Relaxed structures: amorphous Sn68Ga14Al9In9 oxide

A learned potential made each cell by melting and quenching, and DFT then relaxed it at 0 K.

A cell of the glass, with its volume free (Al3Ga5In4O66Sn24), relaxed in r2SCAN+rVV10:
102
Lattice="10.9305 0 0 0 10.9305 0 0 0 10.9305" pbc="T T T"
O 8.533 0.12 0.011
O 4.837 0.327 0.097
O 4.115 3.126 0.241
Sn 5.519 6.433 0.435
O 0.301 4.787 0.451
O 1.615 1.621 0.634
O 9.564 8.177 0.804
O 7.099 7.499 0.998
O 6.841 2.217 1.101
O 7.923 4.694 1.053
O 10.22 1.712 1.538
Sn 2.576 7.957 1.523
O 3.041 9.905 1.536
O 6.847 9.984 1.596
In 0.857 3.318 1.724
Sn 0.604 10.881 1.676
Sn 8.375 0.878 1.839
Sn 5.025 3.058 2.046
O 5.334 5.108 1.996
O 4.683 7.705 1.974
O 0.848 8.771 2.017
Sn 4.845 10.503 2.049
O 2.553 6.194 2.397
O 9.746 10.326 2.623
O 3.146 3.326 2.844
Sn 10.039 8.134 2.821
Sn 6.615 8.305 2.941
O 4.994 1.273 3.034
Sn 7.447 4.977 2.979
O 9.095 6.186 3.015
O 1.558 0.659 3.244
Sn 4.181 6.292 3.52
O 6.26 3.43 3.619
O 7.863 0.978 3.749
O 0.708 3.759 3.764
O 0.413 6.709 3.804
O 5.427 9.638 3.777
O 6.268 6.528 3.864
O 8.337 8.561 3.863
Sn 10.31 5.125 4.322
O 3.144 7.899 4.491
O 0.323 9.054 4.531
O 8.577 4.164 4.563
Sn 6.266 1.693 4.75
Sn 2.765 3.297 4.785
Al 1.401 7.713 4.777
O 4.133 4.985 5.024
In 8.58 10.289 5.001
Sn 1.112 10.845 4.979
O 4.387 2.154 5.618
O 1.71 1.733 5.689
O 10.34 0.042 6.037
O 7.048 0.291 6.125
O 2.429 9.967 6.249
O 6.755 2.93 6.332
O 1.681 4.186 6.264
O 10.148 5.63 6.348
Ga 5.368 5.702 6.41
O 1.722 7.276 6.449
Al 3.357 8.248 6.37
O 7.244 5.79 6.579
O 4.851 7.391 6.562
O 8.877 8.754 6.616
O 9.666 2.674 6.655
Sn 8.353 4.103 6.723
Sn 0.608 2.579 7.145
Al 9.862 9.926 7.45
Sn 5.13 2.406 7.524
Sn 1.022 5.716 7.489
O 4.902 4.4 7.674
In 8.709 6.97 7.686
O 5.153 0.412 7.92
Ga 1.85 10.285 8.04
Ga 7.155 0.397 8.091
O 3.332 8.741 8.162
O 8.974 0.22 8.323
O 0.341 9.238 8.269
O 0.842 1.041 8.38
O 2.797 5.811 8.452
O 0.606 4.003 8.574
O 8.635 4.95 8.701
O 3.42 2.611 8.778
O 6.703 2.229 8.933
O 10.79 6.533 8.99
O 8.926 8.371 9.299
O 6.715 9.8 9.265
Sn 4.737 9.909 9.323
Ga 3.196 7.33 9.433
Sn 3.973 4.462 9.494
O 2.877 10.717 9.496
Ga 10.263 4.607 9.844
In 10.158 1.032 9.888
O 9.336 2.913 10.088
O 5.961 4.902 10.071
Sn 10.838 8.313 10.108
O 4.803 8.071 10.194
Sn 3.218 1.456 10.477
Sn 7.431 3.453 10.455
O 1.84 7.904 10.567
O 0.249 10.296 10.715
O 3.642 5.938 10.801
Sn 7.874 9.141 10.846

A cell of the glass, with its volume free (Al3Ga5In2O63Sn24), relaxed in r2SCAN+rVV10:
97
Lattice="10.6308 0 0 0 10.6308 0 0 0 10.6308" pbc="T T T"
Sn 7.351 2.251 0.161
O 8.918 4.741 0.467
Ga 1.796 5.02 0.502
Sn 2.283 1.914 0.749
O 0.904 3.43 0.724
In 4.335 7.32 0.681
O 8.572 9.913 0.726
O 6.344 0.711 0.915
O 7.688 7.536 1.145
O 0.398 9.409 1.147
O 6.385 3.605 1.243
Sn 7.156 5.574 1.24
O 3.325 0.24 1.285
Al 9.912 3.632 1.425
O 5.456 8.984 1.421
O 8.914 2.136 1.492
O 3.602 3.342 1.566
O 2.446 7.961 1.626
O 5.06 5.781 1.921
Sn 9.179 8.483 2.096
O 2.003 5.444 2.279
O 10.317 6.854 2.366
Sn 5.063 0.069 2.47
O 1.284 1.299 2.548
Sn 1.993 9.951 2.562
Ga 8.409 1.066 2.954
O 10.269 4.05 3.094
Sn 3.66 4.751 3.111
O 9.507 10.214 3.088
O 7.634 5.354 3.177
Ga 1.544 7.004 3.231
O 6.822 0.419 3.567
O 3.714 9.477 3.581
O 4.445 1.483 3.778
O 1.03 8.764 3.835
Sn 9.475 5.8 3.937
Sn 0.625 2.414 4.157
O 3.197 6.675 4.175
O 8.749 7.977 4.207
O 9.264 1.934 4.303
O 2.341 3.474 4.303
O 6.067 7.077 4.713
O 4.644 4.424 4.782
O 0.594 6.294 4.805
Sn 10.09 9.581 4.902
O 6.965 3.016 5.005
O 0.816 0.508 5.145
Sn 6.511 5.101 5.144
Sn 4.29 8.092 5.096
Sn 5.798 1.357 5.207
Ga 7.219 8.509 5.414
O 5.634 9.589 5.433
Al 8.709 3.171 5.497
O 8.545 4.99 5.52
O 10.585 3.457 5.774
O 8.379 10.126 5.832
Sn 3.077 3.692 6.157
O 2.673 8.436 6.47
O 4.512 2.415 6.613
Sn 1.338 6.857 6.565
O 0.064 8.698 6.6
O 7.806 7.607 6.93
O 2.556 5.35 7.024
In 1.566 10.506 6.986
O 6.332 0.878 7.115
O 8.686 2.427 7.096
O 6.205 4.98 7.115
O 1.943 2.282 7.176
O 5.007 7.507 7.152
Sn 8.237 0.541 7.567
Sn 0.048 2.691 7.649
O 3.426 10.624 7.793
O 10.397 0.614 7.903
O 10.57 6.467 7.899
Ga 9.343 7.978 8.005
Sn 6.618 6.502 8.259
Sn 4.335 8.91 8.32
Sn 4.744 1.476 8.402
O 8.253 9.537 8.794
O 10.33 3.934 9.035
O 8.46 6.634 9.188
O 0.084 8.866 9.217
O 5.416 10.374 9.287
O 6.018 2.761 9.351
Al 9.846 5.541 9.422
O 8.57 1.355 9.528
O 5.782 7.908 9.6
O 3.078 8.206 9.689
O 3.513 2.47 9.762
O 1.091 0.925 10.144
O 6.127 5.452 10.054
Sn 10.023 10.594 10.052
O 3.38 5.449 10.319
O 0.573 6.232 10.453
Sn 1.308 8.071 10.548
Sn 6.777 9.438 10.548
Sn 4.764 3.982 10.563

A cell of the glass, with its volume free (Al3Ga5In4O66Sn24), relaxed in r2SCAN+rVV10:
102
Lattice="10.9355 0 0 0 10.9355 0 0 0 10.9355" pbc="T T T"
O 2.497 1.021 0.008
O 2.197 6.778 0.106
Sn 9.192 4.858 0.543
O 7.243 4.989 0.504
O 4.456 5.615 0.622
O 10.732 1.049 0.654
Sn 7.124 9.448 0.698
Sn 8.899 1.713 1.076
Sn 1.11 10.592 1.252
In 5.633 3.792 1.423
O 8.907 9.305 1.467
O 6.397 7.577 1.552
O 0.485 8.492 1.556
O 3.707 8.579 1.658
O 7.01 2.346 1.839
O 3.639 3.057 1.819
Sn 3.161 6.701 1.893
O 9.724 3.519 1.977
O 9.768 6.048 2.143
O 2.828 0.103 2.311
O 6.21 10.349 2.255
Ga 0.149 4.585 2.649
O 1.896 5.336 2.693
Sn 9.702 7.995 2.653
O 8.807 0.927 2.921
Sn 4.376 9.836 3.059
O 6.119 4.864 3.18
O 0.415 10.675 3.154
Sn 3.022 1.85 3.325
Sn 6.804 1.113 3.415
O 1.162 2.884 3.358
Sn 6.337 6.863 3.534
O 4.282 6.613 3.584
O 4.797 0.836 3.801
In 10.542 1.482 3.952
O 8.108 7.74 4.036
O 0.006 8.159 4.158
O 3.583 3.559 4.439
O 2.977 9.086 4.373
Al 2.011 4.533 4.491
O 0.052 5.05 4.461
O 5.595 8.629 4.498
O 6.555 2.727 4.78
Sn 1.199 9.895 4.849
Ga 5.377 4.185 4.886
O 2.339 0.902 5.046
Ga 3.69 7.497 5.144
O 7.482 0.349 5.176
O 2.36 6.141 5.249
Ga 0.582 6.796 5.263
O 9.514 2.548 5.352
O 10.7 0.112 5.644
O 6.115 5.827 5.573
In 7.386 9.24 5.65
O 1.422 3.642 6.02
O 1.224 8.316 6.171
Sn 7.687 2.133 6.306
Sn 10.387 4.051 6.272
In 2.963 2.361 6.435
O 4.688 3.629 6.713
O 10.616 6.03 6.7
O 8.249 4.1 6.762
O 9.207 9.051 6.788
O 3.975 7.952 6.919
Sn 7.173 5.68 7.308
O 6.364 10.211 7.397
O 6.909 7.709 7.499
Sn 10.247 10.769 7.581
O 8.747 1.169 7.706
O 1.285 10.208 7.66
Sn 2.153 8.371 7.868
O 6.458 2.002 8.076
O 10.763 3.896 8.317
Sn 5.254 8.806 8.319
O 3.339 1.762 8.372
O 8.807 6.149 8.499
O 2.057 6.48 8.522
Sn 8.768 8.156 8.573
Sn 5.034 3.335 8.654
Sn 0.025 5.859 8.667
O 0.349 1.256 8.79
O 3.464 9.62 8.805
O 6.152 5.066 8.902
Sn 7.274 0.331 8.962
O 10.889 7.933 8.98
Sn 2.178 0.268 9.172
O 9.033 10.048 9.171
O 3.37 4.369 9.387
O 4.691 7.233 9.538
Al 10.844 2.696 9.714
Al 3.297 6.076 9.823
O 6.007 9.87 9.949
O 7.642 7.829 10.268
O 9.209 3.06 10.414
O 1.348 9.69 10.406
O 5.011 2.727 10.552
O 10.563 5.999 10.615
O 1.075 3.526 10.735
Sn 6.176 6.491 10.712
Ga 0.697 7.898 10.782
O 7.704 0.499 10.931
Sn 2.946 2.953 10.87

A cell of the glass, with its volume free (Al4Ga5In3O66Sn24), relaxed in r2SCAN+rVV10:
102
Lattice="10.7081 0 0 0 10.7081 0 0 0 10.7081" pbc="T T T"
Sn 9.859 6.639 0
Sn 5.66 8.741 0.115
Sn 9.436 10.143 0.193
Sn 4.26 1.073 0.501
O 8.331 5.548 0.73
O 3.79 8.897 0.802
O 2.461 5.435 1
O 5.264 5.416 0.997
O 9.514 8.328 1.044
O 5.742 10.575 1.13
O 10.319 3.429 1.416
Sn 3.808 3.997 1.53
O 1.434 8.477 1.558
O 10.462 0.365 1.716
O 5.254 2.556 1.694
O 2.757 0.585 1.847
Sn 1.109 1.932 1.88
O 10.433 6.082 2.02
O 6.289 8.021 1.97
Ga 9.112 4.507 2.449
O 8.252 2.428 2.502
Sn 1.657 6.478 2.535
O 8.28 10.002 2.454
O 2.313 3.294 2.69
Sn 2.897 9.338 2.653
Sn 5.461 6.321 2.847
O 3.496 7.26 2.921
O 7.174 4.886 2.993
Sn 6.375 9.92 2.95
Sn 6.484 2.979 3.203
In 9.622 8.159 3.165
Sn 9.246 0.841 3.288
O 4.49 4.555 3.43
O 4.578 9.622 3.709
O 6.138 1.012 3.824
O 0.293 1.704 3.857
O 0.804 7.67 3.978
O 9.685 4.204 4.237
O 1.977 5.467 4.368
O 8.689 6.807 4.449
O 2.263 9.917 4.443
O 5.616 7.112 4.629
O 9.863 9.831 4.658
Sn 3.027 3.853 4.909
O 6.934 9.331 4.91
O 3.482 1.982 4.953
O 8.563 1.293 5.155
O 6.16 3.09 5.165
Ga 5.148 1.45 5.377
Al 9.012 5.266 5.471
Ga 7.221 7.256 5.548
Sn 10.216 2.53 5.583
Sn 4.864 8.901 5.551
Sn 1.547 6.958 5.683
Sn 1.046 10.123 5.879
Ga 8.362 10.222 5.872
O 1.195 3.549 6.081
O 3.338 7.801 6.126
O 7.366 5.498 6.246
Al 7.039 3.779 6.518
O 4.884 10.697 6.544
O 8.836 3.612 6.566
O 4.019 4.478 6.629
O 10.22 5.934 6.65
O 8.435 8.299 6.716
O 0.472 8.383 6.703
O 0.109 0.881 6.768
O 5.904 7.783 7.012
O 1.935 6.117 7.406
Al 9.853 7.509 7.43
O 6.124 2.79 7.641
In 4.217 6.446 7.588
O 2.285 10.199 7.556
O 7.708 10.588 7.586
Sn 0.763 4.526 7.824
O 3.092 1.775 7.936
Al 4.053 0.086 8.24
O 0.008 2.708 8.368
Sn 7.203 8.716 8.384
Sn 4.208 3.307 8.481
Sn 1.298 1.023 8.717
In 7.198 1.476 8.942
O 5.244 9.438 8.931
O 2.409 4.35 9.026
O 5.184 5.008 8.98
O 9.126 7.541 9.007
O 5.186 1.249 9.376
O 3.456 7.371 9.396
O 10.374 4.969 9.557
O 0.403 9.993 9.688
O 2.99 -0.001 9.84
O 7.764 3.525 9.781
O 6.526 7.208 9.76
Ga 2.398 5.941 9.929
O 0.981 7.168 9.996
O 8.941 1.225 10.085
Sn 9.824 3.076 10.207
O 7.585 9.641 10.17
Sn 6.719 5.229 10.282
Sn 2.124 8.858 10.262
O 0.962 1.971 10.541
O 3.617 2.893 10.572

A cell of the glass, with its volume free (Al3Ga4In3O63Sn24), relaxed in r2SCAN+rVV10:
97
Lattice="10.6175 0 0 0 10.6175 0 0 0 10.6175" pbc="T T T"
Sn 10.428 6.588 0.15
O 9.099 1.106 0.321
O 3.256 10.22 0.447
Sn 5.219 9.624 0.548
Sn 2 1.345 0.613
O 8.282 6.107 0.599
O 9.521 8.49 0.811
O 5.63 1.966 0.93
O 0.802 10.374 0.917
O 8.102 3.281 0.996
O 3.73 4.649 1
Sn 4.776 6.394 0.962
O 7.132 10.098 1.049
Sn 2.049 8.694 1.169
Ga 7.47 1.369 1.257
Ga 7.802 8.1 1.284
O 0.579 2.615 1.536
O 0.749 6.711 1.914
O 6.04 7.973 1.945
O 3.123 2.038 2.113
O 3.44 7.503 2.129
O 5.978 5.382 2.243
Sn 7.947 4.885 2.251
O 4.795 10.214 2.599
In 2.906 4.069 2.763
O 9.834 4.549 2.888
Sn 4.868 1.575 3.007
O 8.379 6.93 3.013
O 6.944 1.502 3.125
O 1.74 9.073 3.176
O 9.644 0.668 3.292
Sn 0.05 2.598 3.515
Sn 10.346 6.414 3.612
O 4.707 3.405 3.76
Sn 5.55 8.795 3.771
Ga 2.75 7.544 3.885
O 3.66 5.731 4.044
O 1.427 3.937 4.138
O 7.415 4.396 4.156
O 1.392 1.213 4.33
Sn 5.577 5.16 4.272
O 9.918 8.397 4.342
Sn 0.392 10.058 4.365
O 7.264 9.569 4.473
Sn 8.118 0.895 4.662
O 1.357 6.678 4.684
O 6.224 7.097 4.815
O 4.128 1.181 4.925
O 3.978 8.487 4.953
O 9.329 2.594 5.08
Sn 8.159 7.766 5.108
O 9.324 6.019 5.481
In 2.174 5.093 5.741
Al 2.453 0.947 5.828
O 9.494 0.022 5.934
O 1.64 9.935 6.026
O 6.938 1.805 6.095
In 8.019 3.808 6.167
O 5.798 4.335 6.165
Sn 5.012 2.323 6.438
O 3.334 3.531 6.684
O 3.61 6.268 6.708
Ga 4.479 7.869 6.759
O 1.265 1.846 6.957
O 5.605 9.41 6.96
O 8.173 8.037 7.051
O 0.823 7.472 7.181
O 3.709 0.979 7.3
O 0.815 4.606 7.297
Sn 10.09 6.134 7.415
Sn 10.113 1.024 7.565
Al 1.508 8.97 7.565
Sn 4.733 5.056 7.829
O 8.309 5.07 7.795
O 5.865 6.72 7.882
O 3.249 8.878 7.905
Al 4.359 10.207 8.068
O 9.183 2.596 8.324
Sn 1.991 3.192 8.34
Sn 7.13 9.24 8.27
O 5.499 3.162 8.39
O 0.542 10.136 8.567
O 8.633 10.421 8.691
O 3.267 4.603 9.126
O 9.395 7.009 9.08
Sn 7.432 6.218 9.222
O 5.599 10.372 9.3
O 0.789 2.042 9.606
O 3.232 2.106 9.808
O 7.116 8.091 9.934
O 0.024 4.72 10.098
O 5.819 5.202 10.086
O 1.241 7.896 10.168
Sn 9.926 10.009 10.234
Sn 4.731 3.332 10.315
Sn 9.766 2.964 10.395
O 4.429 7.915 10.391

A cell of the glass, with its volume free (Al3Ga6In3O66Sn24), relaxed in r2SCAN+rVV10:
102
Lattice="10.8858 0 0 0 10.8858 0 0 0 10.8858" pbc="T T T"
O 6.155 4.638 0.009
Sn 3.324 7.658 0.018
In 4.982 0.075 0.057
O 9.053 0.554 0.062
O 5.943 1.988 0.342
O 0.817 3.765 0.441
O 10.603 6.493 0.361
O 1.74 9.04 0.547
O 2.582 5.806 0.834
O 6.849 10.412 0.772
O 3.34 2.781 1.141
Sn 7.78 1.562 1.213
Sn 6.55 6.579 1.155
Sn 5.292 3.577 1.485
O 9.188 8.909 1.754
O 8.279 5.86 1.951
O 3.673 8.147 2.002
O 4.305 10.86 2.087
O 9.634 2.335 2.214
O 1.386 0.242 2.293
O 7.17 3.233 2.283
In 1.627 4.524 2.275
O 5.261 5.485 2.327
Sn 9.983 7.068 2.295
O 6.436 8.228 2.377
Sn 1.928 9.142 2.545
Sn 3.153 1.442 2.827
Sn 8.874 4.115 2.838
O 10.594 5.164 2.937
O 7.555 0.632 2.995
O 1.513 2.618 3.227
O 0.737 7.741 3.153
Ga 4.824 9.149 3.2
O 4.49 2.996 3.283
Sn 7.913 9.418 3.273
Sn 10.857 1.261 3.459
O 2.609 5.429 3.88
Ga 4.395 5.897 3.893
O 9.657 10.446 3.938
O 8.828 7.723 4.063
O 3.032 9.645 4.126
O 6.133 9.953 4.346
O 4.761 7.586 4.507
Ga 6.796 0.841 4.659
O 3.632 1.177 4.81
O 8.501 4.41 4.756
O 0.931 0.34 5.137
O 9.786 1.977 5.109
Ga 4.527 2.819 5.161
O 5.186 4.907 5.348
Ga 1.589 5.589 5.441
O 6.297 2.395 5.479
Al 2.602 10.772 5.528
O 1.163 3.802 5.846
O 10.706 5.951 5.831
Sn 9.895 0.087 5.915
Sn 9.274 7.295 5.995
O 7.792 0.051 6.086
Sn 7.044 4.51 6.133
In 10.024 3.792 6.266
O 10.369 9.005 6.268
O 3.019 6.208 6.444
O 7.491 6.497 6.39
Sn 4.339 7.879 6.404
O 3.591 3.457 6.632
O 3.224 9.476 6.676
Al 4.337 5.019 7.092
O 2.467 0.876 7.182
O 5.9 8.859 7.275
Sn 1.872 2.733 7.353
O 8.347 3.776 7.451
O 5.767 4.09 7.783
O 4.966 6.554 7.808
Sn 6.789 10.771 7.82
O 10.818 2.506 7.884
O 9.765 0.018 7.951
O 9.467 7.596 8.096
Ga 10.548 9.148 8.183
O 5.062 0.487 8.533
Sn 3.252 10.429 8.489
O 7.575 1.554 8.699
Sn 6.459 7.49 8.809
O 1.397 9.668 8.754
O 10.725 5.154 8.857
O 7.573 5.742 9.016
O 2.38 3.621 9.114
O 7.453 9.348 9.069
Sn 7.103 3.687 9.238
Sn 9.598 1.642 9.268
O 2.376 6.888 9.321
Sn 9.371 6.342 9.659
O 4.151 9.237 9.858
Sn 1.35 5.391 10.123
O 10.239 9.224 10.083
O 3.013 0.665 10.233
O 0.496 1.022 10.234
O 8.668 3.143 10.412
Al 0.859 10.131 10.386
Sn 1.981 2.316 10.613
O 5.335 7.176 10.559
O 7.923 7.492 10.706
Sn 8.419 9.493 10.852
